Relaxed structures from a DFT study of these cases:
- a Ga vacancy near the interface of amorphous Al2O3 on amorphous InGaZnO4
- a Ga vacancy with added H near the interface of amorphous Al2O3 on amorphous InGaZnO4

They can include metastable forms and reference structures, such as a clean host or a free molecule. Learned potentials proposed many of the starting structures, and made any amorphous part.

A periodic cell (Al52Ga19HIn20O158Zn20, charge +1, net moment 1 μB), relaxed in r2SCAN:
270
Lattice="11 0 0 0 11 0 0 0 25.6374" pbc="T T T"
O 7.581 9.489 0.218
O 0.278 9.92 0.245
Ga 8.301 3.753 0.316
In 2.574 3.948 0.504
O 5.703 7.19 0.649
Zn 6.947 0.256 0.69
Zn 3.549 0.538 0.678
Ga 5.694 5.304 1.081
O 8.971 5.33 1.089
In 3.577 7.516 1.084
O 1.391 7.721 1.135
In 9.411 9.087 1.059
O 5.856 3.23 1.179
In 10.952 6.144 1.166
O 3.841 5.388 1.318
O 3.084 2.196 1.648
O 9.082 2.665 1.617
Zn 10.986 2.896 1.645
O 3.335 9.819 1.606
O 0.404 0.972 1.745
Zn 1.459 9.636 1.854
O 0.932 4.476 2.178
O 5.819 0.282 2.356
O 9.63 7.538 2.539
O 8.786 10.594 2.475
Ga 5.788 2.114 2.576
O 6.393 5.559 2.87
Zn 8.445 5.802 2.948
Ga 10.362 0.303 3.088
O 4.295 7.7 3.093
Ga 2.834 2.019 3.445
Zn 8.84 2.873 3.517
O 0.385 9.723 3.505
In 4.262 9.882 3.502
O 1.03 6.715 3.714
O 7.148 2.084 3.834
O 4.586 2.683 3.892
Zn 4.981 4.694 3.979
Ga 1.328 4.872 3.976
Ga 10.706 7.976 3.987
In 7.368 10.912 4.142
O 2.897 0.363 4.196
O 9.342 4.549 4.264
Zn 2.856 7.118 4.254
In 6.03 7.32 4.297
O 1.612 3.005 4.353
O 10.09 1.452 4.498
O 6.01 9.386 4.484
O 3.197 5.19 4.571
O 7.916 6.902 5.032
Zn 1.579 10.169 5.047
O 2.943 8.822 5.131
Ga 5.718 2.419 5.499
O 6.166 4.23 5.537
O 8.725 10.046 5.522
Zn 0.107 2.951 5.651
O 10.626 8.128 5.787
O 0.842 4.908 5.907
O 6.58 0.889 5.956
In 8.261 4.989 5.969
O 5.066 6.811 6.137
In 2.786 4.058 6.392
In 9.761 0.528 6.492
O 4.138 2.341 6.582
In 8.636 8.225 6.639
Zn 0.273 6.54 6.734
O 0.828 10.739 6.753
In 3.864 8.267 6.926
Zn 2.74 0.936 7.039
O 9.711 2.614 7.032
O 1.484 2.52 7.156
O 4.153 10.383 7.288
Zn 5.644 5.379 7.382
O 9.393 6.287 7.397
O 1.727 7.681 7.627
In 6.349 10.792 7.67
O 7.415 4.411 7.807
O 7.031 8.801 7.916
Ga 0.82 9.295 7.933
O 8.415 0.401 8.149
O 3.989 4.503 8.061
In 8.063 2.532 8.519
Ga 4.388 2.702 8.551
O 6.046 1.845 8.653
O 10.124 9.05 8.658
In 0.214 3.019 8.759
Zn 8.536 5.489 9.031
O 4.136 8.293 9.034
O 3.292 1.176 9.075
Ga 3.837 10.218 9.163
O 5.941 6.096 9.289
O 1.953 9.778 9.402
O 10.896 1.114 9.562
Zn 2.297 7.563 9.584
O 9.434 3.778 9.658
In 6.216 8.12 9.767
O 5.577 10.367 9.905
O 1.666 3.833 10.004
In 9.323 10.885 9.991
Zn 1.623 0.582 10.069
Ga 10.021 7.889 10.154
O 8.402 7.001 10.25
O 4.542 3.394 10.418
Ga 4.742 5.261 10.354
O 0.537 6.923 10.385
Zn 6.06 1.272 10.554
O 8.026 1.471 10.588
O 3.172 6.235 10.752
Ga 2.872 2.999 11.208
O 9.732 9.347 11.327
In 1.1 5.238 11.543
H 3.371 6.853 11.553
O 2.204 1.366 11.703
In 9.194 2.778 11.71
O 6.16 8.378 11.911
Zn 7.778 6.303 12.002
O 3.437 9.194 12
O 5.63 5.753 12.066
O 5.215 1.075 12.241
Zn 5.226 10.13 12.242
O 10.984 3.552 12.276
O 8.177 4.496 12.394
O 2.796 4.239 12.562
O 3.43 7.813 12.696
O 10.115 0.992 12.763
Ga 0.925 1.295 13.015
Ga 9.772 8.991 13.136
Zn 4.366 4.829 13.394
O 8.412 7.684 13.355
O 0.528 8.29 13.391
Ga 2.157 9.201 13.358
O 0.423 5.625 13.546
Ga 5.939 1.941 13.644
Ga 6.718 8.356 13.726
O 7.789 2.137 13.756
O 5.876 3.772 13.92
Al 7.756 4.013 14.035
O 1.544 10.815 13.965
Al 0.059 3.979 14.068
O 6.331 10.125 14.054
O 0.994 2.498 14.347
Al 0.598 6.968 14.581
O 9.544 9.931 14.672
In 9.335 1.051 14.796
O 9.431 3.757 14.848
O 7.477 5.564 14.997
O 3.133 9.175 15.014
O 4.176 5.76 15.201
O 5.75 7.619 15.238
O 5.34 1.417 15.358
Al 3.749 7.559 15.449
O 2.07 6.778 15.468
Al 6.224 10.896 15.638
O 10.28 7.23 15.68
Al 2.04 10.451 15.692
O 3.12 3.439 15.791
Al 5.861 5.716 15.796
O 0.704 4.31 15.991
Al 2.462 5.071 16.004
Al 8.687 6.484 15.989
Al 1.444 2.545 16.071
O 7.844 0.307 16.228
Al 9.89 8.972 16.154
O 2.317 1.037 16.309
Al 4.625 2.749 16.378
O 8.229 8.218 16.362
O 0.554 9.66 16.366
O 10.566 1.888 16.497
Al 9.79 3.56 16.668
O 5.762 4.115 16.702
O 5.549 9.733 16.778
Al 6.573 8.227 16.937
O 8.068 2.81 17.249
O 8.921 5.149 17.163
O 3.937 7.678 17.302
O 6.626 6.394 17.364
Al 7.275 4.339 17.607
O 2.784 10.168 17.639
Al 7.9 1.149 17.779
O 2.501 5.276 17.776
O 4.335 1.977 17.925
Al 4.243 9.324 17.882
O 1.571 2.627 18.034
Al 2.674 1.098 18.141
Al 1.034 9.606 18.077
Al 2.741 6.887 18.383
O 10.335 3.537 18.476
O 10.19 9.114 18.484
O 6.491 0.522 18.647
Al 10.904 1.804 18.602
Al 1.169 4.336 18.623
O 1.392 7.97 18.567
O 9.341 0.819 18.743
O 6.754 8.508 18.715
O 0.919 0.231 18.8
O 0.127 5.772 18.865
Al 7.209 6.785 19.146
Al 9.466 5.062 19.204
O 7.473 4.759 19.317
O 8.95 6.851 19.317
Al 10.698 7.455 19.26
Al 5.145 1.527 19.471
O 4.564 9.346 19.649
Al 9.486 10.305 19.637
Al 6.397 9.973 19.812
O 3.369 0.899 19.867
O 3.479 6.737 19.965
O 1.89 4.268 20.326
O 0.466 1.935 20.414
O 5.962 6.397 20.357
O 6.014 2.811 20.454
O 8.012 10.181 20.514
Al 0.988 0.22 20.702
Al 6.165 4.63 20.797
Al 4.865 7.767 20.777
O 2.084 9.779 20.834
O 5.581 0.362 20.883
O 9.782 4.724 20.931
O 0.121 7.497 20.985
Al 3.773 10.493 20.956
Al 2.96 5.48 21.084
O 10.47 10.363 21.053
Al 1.301 3.017 21.463
O 6.219 8.791 21.463
O 4.389 4.573 21.639
Al 6.613 1.668 21.829
Al 0.061 5.804 21.811
Al 1.672 8.195 21.775
O 3.619 8.263 22.015
Al 7.606 9.628 22.148
O 1.828 6.298 22.16
O 8.28 2.349 22.251
O 7.202 4.863 22.302
Al 8.889 4.207 22.39
O 1.004 0.492 22.513
O 2.696 2.471 22.487
O 0.44 3.989 22.63
O 3.873 10.953 22.761
Al 4.149 3.373 22.923
Al 10.62 10.256 22.859
O 6.994 0.111 23.012
O 9.079 9.089 22.987
O 5.618 2.405 23.131
O 9.788 5.957 23.08
Al 2.468 0.871 23.305
O 0.781 8.879 23.272
O 5.035 6.452 23.577
Al 4.149 7.919 23.645
Al 6.587 5.767 23.711
Al 9.283 7.474 23.767
Al 5.355 10.843 23.751
Al 8.719 1.737 23.876
O 10.012 0.541 24.179
O 9.324 3.554 24.205
O 7.584 7.177 24.193
Al 0.112 3.941 24.332
O 5.364 9.134 24.253
O 4.06 3.478 24.689
O 2.832 8.055 24.772
O 2.148 0.537 24.963
Al 5.72 2.655 25.028
Al 1.048 8.406 25.016
O 6.692 4.612 25.096
O 5.203 0.82 25.239
O 7.513 1.962 25.182
O 1.003 5.158 25.212
O 10.274 7.671 25.229
Al 6.563 8.232 25.205
O 0.59 2.583 25.349
Al 0.445 0.75 25.51

A periodic cell (Al52Ga19HIn20O158Zn20, charge +2), relaxed in r2SCAN:
270
Lattice="11 0 0 0 11 0 0 0 25.6374" pbc="T T T"
O 7.585 9.469 0.229
Ga 8.294 3.749 0.294
O 0.282 9.9 0.254
In 2.581 3.94 0.499
Zn 6.949 0.234 0.702
Zn 3.546 0.524 0.682
O 5.702 7.172 0.663
Ga 5.694 5.288 1.091
O 8.961 5.323 1.095
In 3.574 7.498 1.109
In 9.415 9.073 1.071
O 5.858 3.222 1.183
In 10.951 6.131 1.173
O 1.388 7.703 1.151
O 3.842 5.371 1.335
O 3.081 2.191 1.645
O 9.096 2.708 1.624
Zn 0.012 2.882 1.644
O 3.34 9.799 1.608
O 0.397 0.96 1.744
Zn 1.462 9.618 1.866
O 0.922 4.475 2.198
O 5.83 0.284 2.37
O 8.784 10.606 2.462
Ga 5.798 2.116 2.586
O 9.635 7.53 2.562
O 6.386 5.55 2.889
Zn 8.432 5.817 2.955
Ga 10.363 0.29 3.093
O 4.278 7.685 3.125
Ga 2.842 2.021 3.443
Zn 8.848 2.873 3.525
O 0.386 9.717 3.519
In 4.264 9.869 3.506
O 1.041 6.724 3.762
O 7.151 2.098 3.852
O 4.593 2.688 3.9
Zn 4.969 4.692 3.979
Ga 1.325 4.876 3.991
Ga 10.71 7.977 4.017
In 7.361 10.906 4.134
O 2.902 0.355 4.159
O 9.34 4.561 4.249
Zn 2.862 7.126 4.331
In 6.012 7.317 4.336
O 1.633 3.004 4.372
O 10.094 1.468 4.484
O 6.011 9.38 4.482
O 3.194 5.19 4.584
Zn 1.599 10.204 5.05
O 7.903 6.894 5.054
O 2.949 8.841 5.182
Ga 5.709 2.404 5.514
O 8.74 10.03 5.481
O 6.155 4.233 5.569
Zn 0.134 2.922 5.667
O 10.623 8.111 5.829
O 0.833 4.886 5.923
O 6.579 0.872 5.958
In 8.297 4.989 5.969
O 5.02 6.836 6.168
In 2.783 4.03 6.386
In 9.734 0.538 6.456
O 4.134 2.314 6.591
In 8.623 8.23 6.647
O 0.767 10.743 6.718
Zn 0.288 6.516 6.771
O 9.712 2.635 7.026
In 3.833 8.292 7.013
Zn 2.751 0.906 7.141
O 1.491 2.491 7.189
Zn 5.64 5.387 7.357
O 9.398 6.277 7.419
O 4.13 10.392 7.393
O 1.711 7.663 7.665
In 6.339 10.787 7.684
O 7.42 4.438 7.799
O 7.012 8.775 7.886
Ga 0.755 9.27 7.861
O 3.996 4.505 8.023
O 8.429 0.412 8.126
In 8.085 2.541 8.514
Ga 4.405 2.724 8.548
O 6.072 1.905 8.64
O 10.071 9.035 8.656
In 0.219 3.034 8.776
Zn 8.502 5.517 9.038
O 4.127 8.325 9.13
O 3.326 1.21 9.152
O 5.937 6.125 9.235
O 1.87 9.818 9.283
Ga 3.868 10.241 9.333
O 10.9 1.168 9.669
O 9.427 3.812 9.657
Zn 2.234 7.711 9.69
In 6.224 8.156 9.785
O 5.754 10.411 9.814
O 1.651 3.929 9.994
In 9.335 10.88 9.958
Zn 1.637 0.544 10.109
Ga 9.97 7.895 10.173
O 8.338 7.014 10.28
O 4.544 3.437 10.396
Ga 4.804 5.291 10.383
O 0.497 6.953 10.432
Zn 6.104 1.316 10.528
O 8.062 1.479 10.578
O 3.181 6.274 10.771
Ga 2.87 3.061 11.153
O 9.716 9.361 11.341
H 3.55 6.91 11.41
O 3.495 10.08 11.388
In 1.067 5.27 11.565
O 2.146 1.483 11.682
In 9.225 2.767 11.707
O 2.834 8.826 11.681
O 5.614 5.786 12.016
Zn 7.622 6.212 11.996
O 5.885 8.468 11.959
O 5.267 1.2 12.232
O 10.995 3.573 12.305
Zn 5.288 10.285 12.277
O 8.231 4.472 12.425
O 2.842 4.29 12.545
O 10.122 1.017 12.805
Ga 0.923 1.349 13.014
Ga 9.688 8.948 13.143
Zn 4.474 4.835 13.3
O 8.295 7.689 13.273
Ga 2.007 9.229 13.27
O 0.462 8.244 13.436
O 0.492 5.62 13.6
Ga 5.97 1.99 13.687
Ga 6.628 8.355 13.703
O 7.81 2.142 13.803
O 1.583 10.844 13.932
O 5.917 3.81 14.016
Al 0.079 3.986 14.106
Al 7.813 4.014 14.07
O 6.324 10.152 14.05
O 1.046 2.527 14.356
Al 0.585 6.953 14.663
O 9.538 9.903 14.679
In 9.341 1.025 14.819
O 3.126 9.058 14.812
O 9.464 3.755 14.88
O 7.51 5.562 15.018
O 4.17 5.737 15.188
O 5.725 7.602 15.23
O 5.346 1.416 15.368
O 2.063 6.766 15.545
Al 3.748 7.512 15.502
O 10.251 7.202 15.735
Al 2.088 10.407 15.652
Al 6.232 10.9 15.651
O 3.131 3.414 15.816
Al 5.869 5.661 15.77
O 0.717 4.291 16.036
Al 2.478 5.043 16.022
Al 1.466 2.519 16.085
Al 8.652 6.478 16.077
O 7.851 0.286 16.242
Al 9.886 8.96 16.182
O 2.329 0.998 16.291
O 0.593 9.611 16.312
Al 4.635 2.737 16.398
O 8.214 8.231 16.366
O 10.585 1.861 16.495
Al 9.814 3.539 16.689
O 5.763 4.1 16.738
O 5.536 9.718 16.757
Al 6.562 8.212 16.927
O 8.931 5.114 17.204
O 8.081 2.781 17.264
O 6.663 6.381 17.34
O 3.955 7.658 17.322
Al 7.283 4.302 17.629
O 2.808 10.108 17.562
Al 7.911 1.122 17.795
O 2.526 5.246 17.797
O 4.346 1.94 17.927
Al 4.271 9.302 17.907
O 1.589 2.59 18.034
Al 1.053 9.576 18.029
Al 2.687 1.065 18.129
Al 2.745 6.862 18.397
O 10.192 9.095 18.42
O 10.357 3.504 18.49
Al 10.925 1.769 18.604
Al 1.181 4.305 18.622
O 1.398 7.953 18.561
O 6.498 0.49 18.653
O 9.362 0.786 18.741
O 6.729 8.487 18.708
O 0.953 0.189 18.778
O 0.137 5.748 18.864
Al 7.208 6.767 19.146
Al 9.472 5.041 19.201
Al 10.709 7.433 19.24
O 7.473 4.746 19.329
O 8.957 6.843 19.302
Al 5.152 1.499 19.477
Al 9.497 10.265 19.621
O 4.565 9.325 19.666
Al 6.404 9.947 19.825
O 3.379 0.855 19.855
O 3.475 6.72 19.98
O 1.888 4.239 20.33
O 0.485 1.89 20.406
O 5.962 6.378 20.358
O 6.016 2.789 20.455
O 8.028 10.141 20.509
Al 1.006 0.177 20.692
Al 6.165 4.611 20.801
Al 4.867 7.742 20.795
O 2.103 9.746 20.84
O 5.592 0.34 20.892
O 9.778 4.71 20.93
O 0.134 7.47 20.971
O 10.492 10.309 21.031
Al 3.785 10.47 20.969
Al 2.96 5.45 21.086
Al 1.301 2.983 21.463
O 6.225 8.772 21.467
O 4.39 4.551 21.644
Al 6.617 1.65 21.833
Al 0.058 5.775 21.812
Al 1.686 8.173 21.783
O 3.624 8.234 22.034
O 1.822 6.272 22.158
Al 7.616 9.607 22.152
O 8.284 2.329 22.252
O 7.203 4.844 22.305
Al 8.887 4.183 22.39
O 1.008 0.459 22.505
O 2.697 2.444 22.488
O 0.434 3.958 22.627
O 3.881 10.932 22.769
Al 4.152 3.347 22.926
Al 10.627 10.227 22.851
O 7.006 0.092 23.019
O 9.088 9.066 22.986
O 5.622 2.381 23.137
O 9.793 5.94 23.081
Al 2.469 0.844 23.306
O 0.784 8.848 23.276
O 5.038 6.433 23.587
Al 6.591 5.75 23.713
Al 4.152 7.899 23.665
Al 9.287 7.455 23.775
Al 5.364 10.824 23.76
Al 8.718 1.707 23.877
O 10.017 0.517 24.174
O 9.322 3.539 24.206
O 7.588 7.159 24.201
Al 0.112 3.918 24.331
O 5.369 9.116 24.263
O 4.064 3.46 24.691
O 2.833 8.029 24.789
O 2.147 0.516 24.964
Al 5.721 2.634 25.034
Al 1.051 8.386 25.026
O 6.695 4.599 25.099
O 5.209 0.802 25.249
O 7.521 1.947 25.194
O 1 5.135 25.22
O 10.275 7.651 25.24
Al 6.566 8.212 25.217
O 0.588 2.561 25.348
Al 0.445 0.728 25.508

A periodic cell (Al52Ga19HIn20O158Zn20, charge +3, net moment 1 μB), relaxed in r2SCAN:
270
Lattice="11 0 0 0 11 0 0 0 25.6374" pbc="T T T"
Ga 8.268 3.726 0.105
O 7.587 9.455 0.196
O 0.276 9.88 0.228
In 2.6 3.958 0.492
O 5.706 7.176 0.643
Zn 3.503 0.535 0.687
Zn 6.854 0.133 0.762
Ga 5.694 5.292 1.094
In 3.591 7.519 1.1
O 1.406 7.704 1.139
In 9.415 9.064 1.053
O 5.809 3.208 1.167
O 8.982 5.21 1.171
In 0.004 6.127 1.225
O 3.844 5.387 1.323
O 2.998 2.196 1.649
Zn 0.099 2.865 1.612
O 9.139 3.008 1.62
O 3.327 9.805 1.603
O 0.259 0.95 1.686
Zn 1.451 9.616 1.846
O 0.94 4.463 2.221
O 5.758 0.274 2.389
O 8.738 10.592 2.433
O 9.632 7.5 2.538
Ga 5.811 2.117 2.583
O 6.385 5.553 2.874
Ga 10.318 0.259 3.092
Zn 8.408 5.845 3.05
O 4.271 7.696 3.119
Ga 2.841 2.036 3.463
O 0.366 9.71 3.493
In 4.232 9.874 3.516
Zn 8.879 2.898 3.573
O 1.03 6.712 3.721
O 7.223 2.043 3.751
O 4.603 2.674 3.897
Zn 4.974 4.696 3.984
Ga 1.333 4.871 4.015
Ga 10.706 7.966 4.002
O 2.865 0.358 4.146
In 7.33 10.9 4.133
O 9.354 4.577 4.293
Zn 2.846 7.129 4.316
In 5.981 7.326 4.35
O 1.637 3.007 4.414
O 10.102 1.474 4.456
O 5.974 9.39 4.519
O 3.199 5.195 4.596
O 7.89 6.88 5.015
Zn 1.569 10.214 5.046
O 2.917 8.845 5.175
O 8.735 10.035 5.447
Ga 5.658 2.428 5.55
O 6.16 4.22 5.536
Zn 0.145 2.95 5.71
O 10.614 8.118 5.806
O 6.564 0.91 5.939
O 0.844 4.913 5.94
In 8.263 4.975 5.999
O 5.009 6.843 6.181
In 9.712 0.556 6.421
In 2.779 4.075 6.431
O 4.1 2.345 6.617
In 8.614 8.225 6.611
O 0.748 10.77 6.716
Zn 0.26 6.532 6.782
O 9.7 2.642 7.019
In 3.816 8.313 7
Zn 2.724 0.932 7.183
O 1.482 2.536 7.258
Zn 5.627 5.409 7.387
O 9.37 6.289 7.415
O 4.114 10.417 7.405
O 1.693 7.68 7.665
In 6.313 10.792 7.655
O 7.386 4.42 7.818
O 7.012 8.789 7.849
Ga 0.76 9.294 7.86
O 8.411 0.416 8.089
O 3.987 4.525 8.087
In 8.056 2.534 8.499
O 6.047 1.882 8.646
Ga 4.397 2.736 8.58
O 10.082 9.047 8.669
In 0.184 3.055 8.819
Zn 8.487 5.508 9.044
O 4.116 8.32 9.108
O 3.323 1.239 9.192
O 5.971 6.136 9.287
O 1.866 9.861 9.272
Ga 3.845 10.234 9.351
O 9.374 3.771 9.69
Zn 2.239 7.718 9.676
In 6.221 8.164 9.741
O 10.838 1.221 9.774
O 5.754 10.364 9.82
In 9.329 10.834 9.896
Zn 1.599 0.578 10.105
O 1.589 3.917 10.112
Ga 10.003 7.902 10.186
O 8.374 7.028 10.277
O 4.559 3.463 10.443
Ga 4.803 5.308 10.38
Zn 6.072 1.259 10.517
O 0.53 6.966 10.452
O 8.023 1.383 10.572
O 3.231 6.301 10.819
Ga 2.889 3.055 11.194
H 3.579 7.009 11.394
O 9.742 9.37 11.354
O 3.514 10.053 11.387
In 1.163 5.351 11.626
O 2.126 1.49 11.699
In 9.187 2.627 11.69
O 2.83 8.781 11.669
Zn 7.724 6.277 11.99
O 5.881 8.335 11.984
O 5.695 5.806 12.076
O 5.268 1.165 12.227
Zn 5.271 10.226 12.278
O 10.739 3.796 12.369
O 8.355 4.511 12.43
O 2.822 4.273 12.584
O 10.171 1.031 12.827
Ga 0.978 1.277 13.068
Ga 9.726 8.97 13.156
O 8.337 7.704 13.295
Ga 2.052 9.205 13.26
Zn 4.432 4.83 13.357
O 0.486 8.255 13.464
Ga 6.003 1.99 13.635
O 7.857 2.159 13.742
O 0.563 5.649 13.655
Ga 6.657 8.335 13.726
O 5.974 3.824 13.893
O 6.336 10.132 14.029
O 1.625 10.809 13.953
Al 7.842 4.03 14.081
Al 0.071 4.054 14.212
O 1.023 2.571 14.305
Al 0.619 6.993 14.714
O 9.562 9.908 14.705
In 9.354 1.02 14.826
O 3.167 9.052 14.81
O 9.449 3.784 14.931
O 7.519 5.581 15.01
O 4.191 5.742 15.19
O 5.376 1.436 15.325
O 5.743 7.604 15.251
Al 3.774 7.52 15.52
O 2.094 6.783 15.594
Al 6.232 10.9 15.622
Al 2.124 10.385 15.666
O 3.145 3.415 15.789
Al 5.89 5.694 15.783
O 10.268 7.197 15.771
O 0.745 4.301 16.029
Al 2.501 5.048 16.03
Al 1.47 2.525 16.059
Al 8.665 6.478 16.096
O 7.841 0.303 16.226
Al 9.904 8.959 16.221
O 2.327 1 16.267
O 0.628 9.589 16.308
Al 4.645 2.732 16.376
O 8.223 8.232 16.367
O 10.587 1.869 16.472
Al 9.767 3.51 16.73
O 5.781 4.099 16.691
O 5.55 9.73 16.751
Al 6.576 8.225 16.938
O 8.918 5.103 17.219
O 8.065 2.773 17.289
O 3.989 7.663 17.338
O 6.669 6.384 17.351
O 2.832 10.114 17.549
Al 7.269 4.304 17.641
Al 7.904 1.107 17.796
O 2.556 5.236 17.804
O 4.355 1.933 17.901
Al 4.295 9.313 17.914
O 1.594 2.587 18.018
Al 1.076 9.569 18.027
Al 2.693 1.065 18.113
Al 2.769 6.857 18.4
O 10.199 9.086 18.382
O 10.354 3.485 18.494
O 1.417 7.945 18.55
Al 10.936 1.76 18.61
Al 1.193 4.303 18.616
O 6.496 0.481 18.663
O 9.37 0.767 18.72
O 6.744 8.497 18.715
O 0.967 0.186 18.767
O 0.138 5.732 18.834
Al 9.479 5.035 19.21
Al 7.223 6.774 19.153
Al 10.729 7.415 19.226
O 7.462 4.754 19.336
O 8.969 6.84 19.299
Al 5.145 1.49 19.461
Al 9.502 10.244 19.601
O 4.583 9.337 19.674
O 3.413 0.835 19.837
Al 6.414 9.953 19.84
O 3.493 6.72 19.987
O 1.896 4.238 20.323
O 0.495 1.881 20.404
O 5.99 2.815 20.413
O 5.978 6.401 20.369
O 8.042 10.137 20.51
Al 1 0.168 20.691
Al 6.161 4.632 20.792
Al 4.874 7.748 20.805
O 2.096 9.742 20.82
O 5.633 0.36 20.925
O 9.784 4.68 20.929
O 0.157 7.46 20.943
O 10.495 10.288 21.01
Al 3.772 10.446 20.977
Al 2.966 5.447 21.09
Al 1.298 2.989 21.458
O 6.228 8.794 21.482
O 4.397 4.543 21.646
Al 6.593 1.721 21.763
Al 0.075 5.777 21.799
Al 1.686 8.153 21.763
O 3.628 8.278 22.018
Al 7.644 9.583 22.145
O 8.255 2.296 22.249
O 1.846 6.275 22.164
O 7.198 4.82 22.294
Al 8.89 4.155 22.396
O 1.001 0.429 22.505
O 2.693 2.423 22.467
O 0.463 3.976 22.624
Al 10.636 10.184 22.829
O 3.882 10.936 22.766
Al 4.141 3.325 22.91
O 9.818 5.977 23.038
O 9.101 9.037 22.969
O 7.114 0.094 23.098
O 5.604 2.329 23.128
Al 2.456 0.835 23.304
O 0.783 8.814 23.266
O 5.055 6.47 23.539
Al 4.154 7.925 23.648
Al 6.588 5.753 23.684
Al 5.372 10.848 23.745
Al 8.475 1.355 23.771
Al 9.306 7.442 23.772
O 9.958 0.432 24.131
O 9.307 3.678 24.169
O 7.604 7.137 24.2
O 5.387 9.136 24.236
Al 0.089 3.924 24.319
O 4.055 3.441 24.672
O 2.845 8.039 24.78
O 2.119 0.519 24.96
Al 5.688 2.61 25.044
Al 1.057 8.366 25.015
O 6.668 4.611 25.085
O 7.523 1.942 25.187
O 0.995 5.109 25.247
Al 6.566 8.199 25.183
O 5.202 0.787 25.258
O 0.515 2.53 25.301
O 10.269 7.612 25.261
Al 0.387 0.709 25.456
